Relaxed structures from a DFT study of a free-standing 0.68 nm thick (110) film of MoSi2 (I4/mmm); 3 atomic layers, with 5.6 H atoms/nm² adsorbed in an ordered layer on the top face

They can include metastable forms, forms that only their symmetry keeps from distorting, and reference structures, such as a clean host or a free molecule. Many lattices were held, and may come from another functional.

A film (1 H, 3 Mo and 6 Si atoms), relaxed in PBEsol:
10
Lattice="4.5187 0 0 2.2478 3.9199 0 0 0 19.5" pbc="T T F"
Si 2.402 1.367 7.409
Si 4.616 2.645 7.393
Mo 0.126 0.046 7.462
Si 1.239 0.675 9.626
Mo 3.532 1.998 9.641
Si 5.781 3.316 9.627
Mo 0.115 0.045 11.785
Si 2.339 1.401 11.835
Si 4.584 2.672 11.98
H 4.494 1.233 13.149

A film (1 H, 3 Mo and 6 Si atoms), relaxed in PBEsol:
10
Lattice="4.5187 0 0 2.2478 3.9199 0 0 0 19.5" pbc="T T F"
Si 2.295 1.328 7.424
Si 4.506 2.61 7.45
Mo 0.018 0.011 7.49
Mo 3.414 1.979 9.641
Si 1.14 0.661 9.678
Si 5.681 3.292 9.665
Mo 0.01 0.005 11.801
Si 4.526 2.62 11.848
Si 2.266 1.311 12.206
H 2.171 1.256 13.739

A film (1 H, 3 Mo and 6 Si atoms), relaxed in PBEsol:
10
Lattice="4.5187 0 0 2.2478 3.9199 0 0 0 19.5" pbc="T T F"
Si 2.285 1.245 7.419
Si 4.495 2.529 7.404
Mo 2.255 3.846 7.474
Si 1.107 0.577 9.636
Si 5.659 3.204 9.638
Mo 3.397 1.908 9.652
Si 2.285 1.164 11.842
Mo 2.251 3.832 11.795
Si 4.507 2.481 11.993
H 3.219 3.105 13.153

A film (1 H, 3 Mo and 6 Si atoms), relaxed in PBEsol:
10
Lattice="4.5187 0 0 2.2478 3.9199 0 0 0 19.5" pbc="T T F"
Si 2.236 1.289 7.498
Si 4.465 2.581 7.498
Mo 6.734 3.895 7.496
Si 1.08 0.62 9.711
Mo 3.351 1.935 9.699
Si 5.621 3.25 9.711
Mo 6.734 3.895 11.906
Si 2.241 1.292 11.993
Si 4.46 2.578 11.993
H 6.734 3.895 13.654

A film (1 H, 3 Mo and 6 Si atoms), relaxed in r2SCAN:
10
Lattice="4.5187 0 0 2.2478 3.9199 0 0 0 19.5" pbc="T T F"
Si 2.238 1.29 7.489
Si 4.463 2.58 7.489
Mo 6.734 3.895 7.486
Si 1.079 0.619 9.71
Mo 3.351 1.935 9.695
Si 5.623 3.251 9.71
Mo 6.734 3.895 11.927
Si 2.242 1.293 11.99
Si 4.459 2.577 11.99
H 6.734 3.895 13.675
